Relaxed structures from a DFT study of the reaction SnH4(g) → SnH3* + H* (dissociative adsorption) at neighbouring atoms of two dimers in one row (bare Si and bare Si) on clean Si(001)-2×1

They can include metastable forms and reference structures, such as a clean host or a free molecule. Learned potentials proposed many of the starting structures, and made any amorphous part.

A slab (H36Si112Sn), relaxed in r2SCAN+rVV10 with the first 64 atoms held:
149
Lattice="15.3748 0 0 0 15.3748 0 0 0 25" pbc="T T F"
H 1.922 0.789 6
H 5.766 0.789 6
H 9.609 0.789 6
H 13.453 0.789 6
H 1.922 3.055 6
H 5.766 3.055 6
H 9.609 3.055 6
H 13.453 3.055 6
H 1.922 4.633 6
H 5.766 4.633 6
H 9.609 4.633 6
H 13.453 4.633 6
H 1.922 6.899 6
H 5.766 6.899 6
H 9.609 6.899 6
H 13.453 6.899 6
H 1.922 8.476 6
H 5.766 8.476 6
H 9.609 8.476 6
H 13.453 8.476 6
H 1.922 10.742 6
H 5.766 10.742 6
H 9.609 10.742 6
H 13.453 10.742 6
H 1.922 12.32 6
H 5.766 12.32 6
H 9.609 12.32 6
H 13.453 12.32 6
H 1.922 14.586 6
H 5.766 14.586 6
H 9.609 14.586 6
H 13.453 14.586 6
Si 1.922 1.922 6.968
Si 5.766 1.922 6.968
Si 9.609 1.922 6.968
Si 13.453 1.922 6.968
Si 1.922 5.766 6.968
Si 5.766 5.766 6.968
Si 9.609 5.766 6.968
Si 13.453 5.766 6.968
Si 1.922 9.609 6.968
Si 5.766 9.609 6.968
Si 9.609 9.609 6.968
Si 13.453 9.609 6.968
Si 1.922 13.453 6.968
Si 5.766 13.453 6.968
Si 9.609 13.453 6.968
Si 13.453 13.453 6.968
Si 0 1.922 8.327
Si 3.844 1.922 8.327
Si 7.687 1.922 8.327
Si 11.531 1.922 8.327
Si 0 5.766 8.327
Si 3.844 5.766 8.327
Si 7.687 5.766 8.327
Si 11.531 5.766 8.327
Si 0 9.609 8.327
Si 3.844 9.609 8.327
Si 7.687 9.609 8.327
Si 11.531 9.609 8.327
Si 0 13.453 8.327
Si 3.844 13.453 8.327
Si 7.687 13.453 8.327
Si 11.531 13.453 8.327
Si 3.863 0 9.69
Si 7.625 0 9.682
Si 11.547 -0.001 9.684
Si 15.314 0 9.681
Si 3.904 3.842 9.681
Si 7.672 3.842 9.686
Si 11.585 3.845 9.689
Si 15.349 3.845 9.688
Si 3.86 7.687 9.685
Si 7.636 7.687 9.678
Si 11.561 7.687 9.677
Si 15.31 7.687 9.679
Si 3.904 11.533 9.679
Si 7.674 11.533 9.685
Si 11.587 11.531 9.688
Si 15.348 11.531 9.686
Si 1.892 0 10.944
Si 9.578 -0.001 10.94
Si 1.948 3.844 10.938
Si 1.889 7.687 10.939
Si 9.595 7.684 10.928
Si 1.948 11.536 10.932
Si 9.631 3.842 10.959
Si 9.632 11.533 10.956
Si 5.742 0 11.15
Si 13.427 -0.001 11.137
Si 5.793 3.832 11.136
Si 5.747 7.684 11.128
Si 13.433 7.688 11.143
Si 5.793 11.541 11.134
Si 13.472 3.855 11.152
Si 13.473 11.522 11.151
Si 1.923 1.925 12.268
Si 9.611 1.913 12.275
Si 1.917 5.764 12.267
Si 9.669 5.775 12.265
Si 1.915 9.616 12.256
Si 9.679 9.597 12.253
Si 1.926 13.45 12.27
Si 9.611 13.46 12.277
Si 13.456 1.92 12.543
Si 5.753 5.761 12.531
Si 5.754 9.61 12.524
Si 13.458 13.453 12.545
Si 5.774 1.921 12.565
Si 13.428 5.777 12.565
Si 13.432 9.601 12.563
Si 5.775 13.453 12.561
Si 7.801 5.771 13.749
Si 7.811 9.596 13.728
Si 0.105 1.817 13.8
Si 7.806 1.797 13.822
Si 3.737 2.029 13.807
Si 11.436 2.017 13.801
Si 3.735 5.65 13.799
Si 11.404 5.809 13.834
Si 0.095 5.877 13.798
Si 0.101 9.503 13.795
Si 11.408 9.567 13.829
Si 3.731 9.721 13.781
Si 3.742 13.344 13.808
Si 11.436 13.358 13.803
Si 0.108 13.554 13.804
Si 7.801 13.575 13.824
Si 8.755 3.797 14.537
Si 0.978 3.85 14.538
Si 2.856 7.686 14.517
Si 0.991 11.524 14.541
Si 8.751 11.573 14.526
Si 2.847 15.373 14.537
Si 10.549 0 14.552
Si 8.761 7.683 14.743
Si 10.962 3.884 15.186
Si 10.955 11.489 15.181
Si 0.624 -0.001 15.257
Si 8.324 -0.001 15.292
Si 3.206 3.844 15.265
Si 0.639 7.69 15.25
Si 11.066 7.692 15.273
Si 3.226 11.522 15.265
H 5.307 8.103 16.008
H 8.055 7.625 16.321
Sn 6.593 8.396 17.09
H 7.036 10.025 17.275
H 6.495 7.518 18.546

A slab (H36Si112Sn), relaxed in r2SCAN+rVV10 with the first 64 atoms held:
149
Lattice="15.3748 0 0 0 15.3748 0 0 0 25" pbc="T T F"
H 1.922 0.789 6
H 5.766 0.789 6
H 9.609 0.789 6
H 13.453 0.789 6
H 1.922 3.055 6
H 5.766 3.055 6
H 9.609 3.055 6
H 13.453 3.055 6
H 1.922 4.633 6
H 5.766 4.633 6
H 9.609 4.633 6
H 13.453 4.633 6
H 1.922 6.899 6
H 5.766 6.899 6
H 9.609 6.899 6
H 13.453 6.899 6
H 1.922 8.476 6
H 5.766 8.476 6
H 9.609 8.476 6
H 13.453 8.476 6
H 1.922 10.742 6
H 5.766 10.742 6
H 9.609 10.742 6
H 13.453 10.742 6
H 1.922 12.32 6
H 5.766 12.32 6
H 9.609 12.32 6
H 13.453 12.32 6
H 1.922 14.586 6
H 5.766 14.586 6
H 9.609 14.586 6
H 13.453 14.586 6
Si 1.922 1.922 6.968
Si 5.766 1.922 6.968
Si 9.609 1.922 6.968
Si 13.453 1.922 6.968
Si 1.922 5.766 6.968
Si 5.766 5.766 6.968
Si 9.609 5.766 6.968
Si 13.453 5.766 6.968
Si 1.922 9.609 6.968
Si 5.766 9.609 6.968
Si 9.609 9.609 6.968
Si 13.453 9.609 6.968
Si 1.922 13.453 6.968
Si 5.766 13.453 6.968
Si 9.609 13.453 6.968
Si 13.453 13.453 6.968
Si 0 1.922 8.327
Si 3.844 1.922 8.327
Si 7.687 1.922 8.327
Si 11.531 1.922 8.327
Si 0 5.766 8.327
Si 3.844 5.766 8.327
Si 7.687 5.766 8.327
Si 11.531 5.766 8.327
Si 0 9.609 8.327
Si 3.844 9.609 8.327
Si 7.687 9.609 8.327
Si 11.531 9.609 8.327
Si 0 13.453 8.327
Si 3.844 13.453 8.327
Si 7.687 13.453 8.327
Si 11.531 13.453 8.327
Si 7.636 0.001 9.683
Si 11.537 0.005 9.677
Si 3.912 3.844 9.683
Si 7.67 3.844 9.683
Si 11.589 3.844 9.679
Si 15.356 3.844 9.688
Si 3.868 7.692 9.696
Si 7.636 7.686 9.682
Si 11.537 7.683 9.677
Si 15.311 7.689 9.684
Si 3.915 11.531 9.682
Si 7.678 11.531 9.685
Si 11.586 11.531 9.674
Si 15.349 11.531 9.684
Si 3.868 15.369 9.696
Si 15.311 15.373 9.685
Si 1.957 3.841 10.94
Si 9.636 3.844 10.938
Si 1.951 11.528 10.928
Si 9.643 11.532 10.945
Si 1.889 7.689 10.953
Si 9.585 7.692 10.953
Si 1.89 15.367 10.955
Si 9.585 15.37 10.954
Si 5.754 -0.001 11.145
Si 13.412 0.011 11.123
Si 5.796 3.844 11.146
Si 13.474 3.845 11.138
Si 5.754 7.689 11.144
Si 13.412 7.678 11.123
Si 5.8 11.531 11.143
Si 13.467 11.531 11.131
Si 1.923 1.92 12.279
Si 9.612 1.928 12.265
Si 1.921 5.762 12.278
Si 9.61 5.761 12.265
Si 1.913 9.628 12.28
Si 9.609 9.61 12.268
Si 1.912 13.427 12.282
Si 9.61 13.453 12.27
Si 13.43 1.924 12.543
Si 13.429 5.765 12.543
Si 13.395 9.596 12.518
Si 13.396 13.468 12.516
Si 5.782 1.922 12.556
Si 5.781 5.766 12.555
Si 5.833 9.611 12.552
Si 5.833 13.452 12.552
Si 0.086 1.826 13.79
Si 7.808 1.814 13.812
Si 3.75 2.04 13.811
Si 11.413 2.031 13.809
Si 3.748 5.65 13.81
Si 11.411 5.662 13.808
Si 0.085 5.865 13.79
Si 7.806 5.874 13.813
Si 0.033 9.485 13.767
Si 3.79 9.63 13.767
Si 7.855 9.563 13.81
Si 11.407 9.739 13.811
Si 11.409 13.327 13.811
Si 3.79 13.434 13.767
Si 7.854 13.503 13.81
Si 0.031 13.583 13.769
Si 2.828 0.033 14.538
Si 0.973 3.846 14.539
Si 8.694 3.845 14.544
Si 2.826 7.658 14.534
Si 10.533 7.704 14.522
Si 0.769 11.535 14.52
Si 10.537 15.363 14.52
Si 8.551 11.532 14.92
Si 3.138 11.53 14.976
Si 0.597 0.002 15.243
Si 0.597 7.69 15.24
Si 8.318 7.708 15.238
Si 8.323 15.356 15.236
Si 3.198 3.846 15.267
Si 10.918 3.847 15.274
Si 10.972 11.534 15.329
Sn 5.878 11.539 16.229
H 8.003 11.541 16.374
H 3.245 11.539 16.476
H 5.916 12.992 17.211
H 5.931 10.344 17.51

A slab (H36Si112Sn), relaxed in r2SCAN+rVV10 with the first 64 atoms held:
149
Lattice="15.3748 0 0 0 15.3748 0 0 0 25" pbc="T T F"
H 1.922 0.789 6
H 5.766 0.789 6
H 9.609 0.789 6
H 13.453 0.789 6
H 1.922 3.055 6
H 5.766 3.055 6
H 9.609 3.055 6
H 13.453 3.055 6
H 1.922 4.633 6
H 5.766 4.633 6
H 9.609 4.633 6
H 13.453 4.633 6
H 1.922 6.899 6
H 5.766 6.899 6
H 9.609 6.899 6
H 13.453 6.899 6
H 1.922 8.476 6
H 5.766 8.476 6
H 9.609 8.476 6
H 13.453 8.476 6
H 1.922 10.742 6
H 5.766 10.742 6
H 9.609 10.742 6
H 13.453 10.742 6
H 1.922 12.32 6
H 5.766 12.32 6
H 9.609 12.32 6
H 13.453 12.32 6
H 1.922 14.586 6
H 5.766 14.586 6
H 9.609 14.586 6
H 13.453 14.586 6
Si 1.922 1.922 6.968
Si 5.766 1.922 6.968
Si 9.609 1.922 6.968
Si 13.453 1.922 6.968
Si 1.922 5.766 6.968
Si 5.766 5.766 6.968
Si 9.609 5.766 6.968
Si 13.453 5.766 6.968
Si 1.922 9.609 6.968
Si 5.766 9.609 6.968
Si 9.609 9.609 6.968
Si 13.453 9.609 6.968
Si 1.922 13.453 6.968
Si 5.766 13.453 6.968
Si 9.609 13.453 6.968
Si 13.453 13.453 6.968
Si 0 1.922 8.327
Si 3.844 1.922 8.327
Si 7.687 1.922 8.327
Si 11.531 1.922 8.327
Si 0 5.766 8.327
Si 3.844 5.766 8.327
Si 7.687 5.766 8.327
Si 11.531 5.766 8.327
Si 0 9.609 8.327
Si 3.844 9.609 8.327
Si 7.687 9.609 8.327
Si 11.531 9.609 8.327
Si 0 13.453 8.327
Si 3.844 13.453 8.327
Si 7.687 13.453 8.327
Si 11.531 13.453 8.327
Si 7.64 0.002 9.681
Si 11.536 0.001 9.683
Si 3.914 3.844 9.681
Si 7.673 3.844 9.68
Si 11.589 3.843 9.679
Si 15.355 3.844 9.69
Si 3.868 7.691 9.693
Si 7.64 7.686 9.681
Si 11.536 7.686 9.683
Si 15.306 7.689 9.686
Si 3.919 11.531 9.679
Si 7.685 11.531 9.685
Si 11.584 11.531 9.68
Si 15.342 11.531 9.68
Si 3.868 15.371 9.693
Si 15.306 15.373 9.686
Si 1.888 0.001 10.948
Si 1.96 3.844 10.938
Si 9.636 3.844 10.937
Si 1.887 7.687 10.948
Si 1.948 11.531 10.912
Si 9.583 7.699 10.96
Si 9.644 11.531 10.957
Si 9.583 15.362 10.961
Si 5.756 0.003 11.137
Si 13.412 0.004 11.135
Si 5.799 3.844 11.139
Si 13.474 3.844 11.141
Si 5.756 7.684 11.137
Si 13.413 7.684 11.135
Si 5.805 11.531 11.136
Si 13.467 11.531 11.138
Si 1.927 1.923 12.277
Si 9.613 1.927 12.261
Si 1.926 5.765 12.277
Si 9.612 5.761 12.263
Si 1.918 9.634 12.261
Si 9.599 9.612 12.287
Si 1.918 13.429 12.261
Si 9.599 13.449 12.288
Si 5.788 1.925 12.548
Si 13.425 1.922 12.549
Si 5.788 5.763 12.547
Si 13.424 5.766 12.548
Si 5.843 9.605 12.538
Si 13.399 9.605 12.539
Si 5.843 13.457 12.538
Si 13.398 13.458 12.538
Si 3.791 9.64 13.73
Si 3.791 13.424 13.73
Si 0.088 1.824 13.789
Si 7.808 1.814 13.807
Si 3.76 2.043 13.805
Si 11.405 2.025 13.811
Si 3.76 5.647 13.804
Si 11.405 5.664 13.812
Si 0.087 5.858 13.788
Si 7.808 5.872 13.808
Si 0.058 9.483 13.774
Si 7.843 9.581 13.829
Si 11.402 9.742 13.834
Si 11.403 13.322 13.834
Si 7.842 13.48 13.829
Si 0.058 13.574 13.772
Si 2.849 0.032 14.527
Si 0.984 3.841 14.54
Si 8.69 3.843 14.54
Si 2.849 7.658 14.527
Si 10.526 7.706 14.529
Si 10.527 15.358 14.529
Si 0.8 11.528 14.551
Si 3.146 11.532 14.98
Si 8.458 11.53 15.019
Si 0.624 0 15.232
Si 0.623 7.681 15.231
Si 8.308 7.706 15.231
Si 8.308 15.355 15.229
Si 3.212 3.845 15.266
Si 10.911 3.844 15.273
Si 10.893 11.532 15.326
H 7.796 11.529 16.361
Sn 3.967 11.533 17.428
H 4.872 10.108 17.686
H 4.948 12.911 17.657
H 2.643 11.579 18.504

A slab (H38Si112Sn), relaxed in r2SCAN+rVV10 with the first 64 atoms held:
151
Lattice="15.3748 0 0 0 15.3748 0 0 0 25" pbc="T T F"
H 1.922 0.789 6
H 5.766 0.789 6
H 9.609 0.789 6
H 13.453 0.789 6
H 1.922 3.055 6
H 5.766 3.055 6
H 9.609 3.055 6
H 13.453 3.055 6
H 1.922 4.633 6
H 5.766 4.633 6
H 9.609 4.633 6
H 13.453 4.633 6
H 1.922 6.899 6
H 5.766 6.899 6
H 9.609 6.899 6
H 13.453 6.899 6
H 1.922 8.476 6
H 5.766 8.476 6
H 9.609 8.476 6
H 13.453 8.476 6
H 1.922 10.742 6
H 5.766 10.742 6
H 9.609 10.742 6
H 13.453 10.742 6
H 1.922 12.32 6
H 5.766 12.32 6
H 9.609 12.32 6
H 13.453 12.32 6
H 1.922 14.586 6
H 5.766 14.586 6
H 9.609 14.586 6
H 13.453 14.586 6
Si 1.922 1.922 6.968
Si 5.766 1.922 6.968
Si 9.609 1.922 6.968
Si 13.453 1.922 6.968
Si 1.922 5.766 6.968
Si 5.766 5.766 6.968
Si 9.609 5.766 6.968
Si 13.453 5.766 6.968
Si 1.922 9.609 6.968
Si 5.766 9.609 6.968
Si 9.609 9.609 6.968
Si 13.453 9.609 6.968
Si 1.922 13.453 6.968
Si 5.766 13.453 6.968
Si 9.609 13.453 6.968
Si 13.453 13.453 6.968
Si 0 1.922 8.327
Si 3.844 1.922 8.327
Si 7.687 1.922 8.327
Si 11.531 1.922 8.327
Si 0 5.766 8.327
Si 3.844 5.766 8.327
Si 7.687 5.766 8.327
Si 11.531 5.766 8.327
Si 0 9.609 8.327
Si 3.844 9.609 8.327
Si 7.687 9.609 8.327
Si 11.531 9.609 8.327
Si 0 13.453 8.327
Si 3.844 13.453 8.327
Si 7.687 13.453 8.327
Si 11.531 13.453 8.327
Si 3.864 0 9.687
Si 7.63 -0.001 9.687
Si 11.546 0.001 9.687
Si 15.315 0.002 9.681
Si 3.902 3.842 9.677
Si 7.674 3.842 9.686
Si 11.591 3.844 9.687
Si 15.352 3.844 9.689
Si 3.861 7.688 9.683
Si 7.636 7.689 9.683
Si 11.557 7.688 9.681
Si 15.315 7.686 9.68
Si 3.902 11.532 9.678
Si 7.664 11.531 9.68
Si 11.586 11.529 9.683
Si 15.355 11.531 9.687
Si 1.893 0.001 10.941
Si 1.951 3.845 10.938
Si 1.893 7.687 10.94
Si 9.596 7.697 10.94
Si 1.95 11.532 10.941
Si 9.627 11.523 10.939
Si 9.638 3.844 10.953
Si 9.584 15.37 10.957
Si 13.428 0.009 11.136
Si 5.788 3.835 11.129
Si 5.743 7.69 11.132
Si 13.433 7.681 11.14
Si 5.784 11.537 11.133
Si 13.473 11.527 11.142
Si 5.741 15.371 11.145
Si 13.474 3.849 11.153
Si 1.924 1.925 12.266
Si 9.607 1.921 12.288
Si 1.923 5.765 12.267
Si 9.648 5.775 12.255
Si 1.921 9.609 12.267
Si 9.614 9.611 12.262
Si 9.577 13.439 12.262
Si 1.926 13.454 12.269
Si 5.749 5.759 12.523
Si 5.758 9.613 12.534
Si 13.456 9.602 12.548
Si 13.464 13.46 12.535
Si 5.763 1.922 12.551
Si 13.45 1.923 12.561
Si 13.443 5.769 12.567
Si 5.774 13.451 12.555
Si 7.793 5.803 13.73
Si 7.8 9.61 13.749
Si 0.111 1.819 13.803
Si 7.783 1.809 13.821
Si 3.738 2.032 13.805
Si 11.425 2.035 13.83
Si 3.738 5.656 13.801
Si 11.4 5.716 13.812
Si 0.109 5.876 13.803
Si 0.109 9.495 13.805
Si 11.412 9.606 13.775
Si 3.739 9.719 13.796
Si 3.744 13.348 13.803
Si 11.422 13.419 13.757
Si 7.808 13.501 13.8
Si 0.109 13.561 13.803
Si 2.86 0 14.539
Si 10.485 0.03 14.546
Si 0.998 3.849 14.537
Si 8.704 3.818 14.547
Si 2.865 7.69 14.54
Si 0.988 11.528 14.535
Si 8.409 7.696 14.989
Si 10.818 7.676 14.998
Si 8.373 11.537 14.982
Si 10.777 11.522 14.998
Si 10.916 3.872 15.245
Si 8.271 15.346 15.242
Si 0.635 0.003 15.257
Si 3.223 3.846 15.269
Si 0.64 7.685 15.269
Si 3.214 11.531 15.256
H 11.334 7.697 16.398
H 7.849 11.508 16.38
H 11.332 11.545 16.382
H 5.463 7.713 16.822
Sn 7.132 7.579 17.218
H 7.385 6.065 17.974
H 7.54 8.836 18.301

A slab (H36Si112Sn), relaxed in r2SCAN+rVV10 with the first 64 atoms held:
149
Lattice="15.3748 0 0 0 15.3748 0 0 0 25" pbc="T T F"
H 1.922 0.789 6
H 5.766 0.789 6
H 9.609 0.789 6
H 13.453 0.789 6
H 1.922 3.055 6
H 5.766 3.055 6
H 9.609 3.055 6
H 13.453 3.055 6
H 1.922 4.633 6
H 5.766 4.633 6
H 9.609 4.633 6
H 13.453 4.633 6
H 1.922 6.899 6
H 5.766 6.899 6
H 9.609 6.899 6
H 13.453 6.899 6
H 1.922 8.476 6
H 5.766 8.476 6
H 9.609 8.476 6
H 13.453 8.476 6
H 1.922 10.742 6
H 5.766 10.742 6
H 9.609 10.742 6
H 13.453 10.742 6
H 1.922 12.32 6
H 5.766 12.32 6
H 9.609 12.32 6
H 13.453 12.32 6
H 1.922 14.586 6
H 5.766 14.586 6
H 9.609 14.586 6
H 13.453 14.586 6
Si 1.922 1.922 6.968
Si 5.766 1.922 6.968
Si 9.609 1.922 6.968
Si 13.453 1.922 6.968
Si 1.922 5.766 6.968
Si 5.766 5.766 6.968
Si 9.609 5.766 6.968
Si 13.453 5.766 6.968
Si 1.922 9.609 6.968
Si 5.766 9.609 6.968
Si 9.609 9.609 6.968
Si 13.453 9.609 6.968
Si 1.922 13.453 6.968
Si 5.766 13.453 6.968
Si 9.609 13.453 6.968
Si 13.453 13.453 6.968
Si 0 1.922 8.327
Si 3.844 1.922 8.327
Si 7.687 1.922 8.327
Si 11.531 1.922 8.327
Si 0 5.766 8.327
Si 3.844 5.766 8.327
Si 7.687 5.766 8.327
Si 11.531 5.766 8.327
Si 0 9.609 8.327
Si 3.844 9.609 8.327
Si 7.687 9.609 8.327
Si 11.531 9.609 8.327
Si 0 13.453 8.327
Si 3.844 13.453 8.327
Si 7.687 13.453 8.327
Si 11.531 13.453 8.327
Si 3.863 0 9.686
Si 7.628 -0.001 9.685
Si 11.544 0.001 9.687
Si 15.315 0.002 9.678
Si 3.901 3.841 9.677
Si 7.67 3.843 9.684
Si 11.589 3.844 9.686
Si 15.353 3.844 9.688
Si 3.862 7.687 9.683
Si 7.639 7.69 9.688
Si 11.556 7.688 9.682
Si 15.317 7.686 9.68
Si 3.903 11.533 9.678
Si 7.667 11.531 9.685
Si 11.584 11.529 9.686
Si 15.357 11.531 9.685
Si 1.892 0.001 10.939
Si 1.95 3.844 10.94
Si 9.633 3.846 10.95
Si 1.894 7.687 10.94
Si 1.951 11.532 10.94
Si 9.6 7.702 10.951
Si 9.631 11.529 10.951
Si 9.58 15.372 10.954
Si 13.429 0.008 11.132
Si 5.786 3.833 11.128
Si 13.476 3.846 11.148
Si 5.743 7.689 11.132
Si 13.434 7.68 11.137
Si 5.784 11.538 11.134
Si 13.476 11.528 11.138
Si 5.74 15.371 11.144
Si 1.922 1.922 12.267
Si 9.604 1.924 12.28
Si 1.922 5.765 12.268
Si 9.643 5.776 12.258
Si 1.925 9.609 12.266
Si 9.61 9.617 12.283
Si 9.573 13.447 12.272
Si 1.924 13.454 12.267
Si 5.746 5.755 12.522
Si 5.754 9.612 12.533
Si 13.469 9.603 12.541
Si 13.473 13.46 12.529
Si 5.764 1.921 12.551
Si 13.452 1.92 12.555
Si 13.448 5.766 12.56
Si 5.771 13.453 12.555
Si 7.787 5.797 13.731
Si 0.108 1.813 13.805
Si 7.785 1.806 13.819
Si 3.736 2.028 13.804
Si 11.423 2.027 13.813
Si 3.737 5.654 13.802
Si 11.411 5.695 13.803
Si 0.108 5.872 13.804
Si 0.114 9.495 13.804
Si 7.787 9.612 13.758
Si 11.442 9.606 13.783
Si 3.738 9.718 13.8
Si 3.74 13.346 13.8
Si 11.44 13.423 13.759
Si 7.801 13.51 13.805
Si 0.112 13.562 13.804
Si 10.492 0.023 14.542
Si 0.995 3.843 14.537
Si 8.707 3.813 14.541
Si 2.866 7.687 14.543
Si 0.99 11.528 14.536
Si 2.854 15.373 14.539
Si 10.8 7.665 14.924
Si 10.757 11.526 14.942
Si 8.406 7.694 14.985
Si 8.358 11.543 14.981
Si 10.922 3.857 15.239
Si 8.277 15.349 15.249
Si 0.629 0 15.266
Si 3.22 3.842 15.265
Si 0.639 7.683 15.266
Si 3.215 11.532 15.258
H 7.851 11.518 16.384
H 5.497 7.712 16.87
Sn 7.171 7.568 17.236
H 7.433 6.044 17.971
H 7.606 8.812 18.324
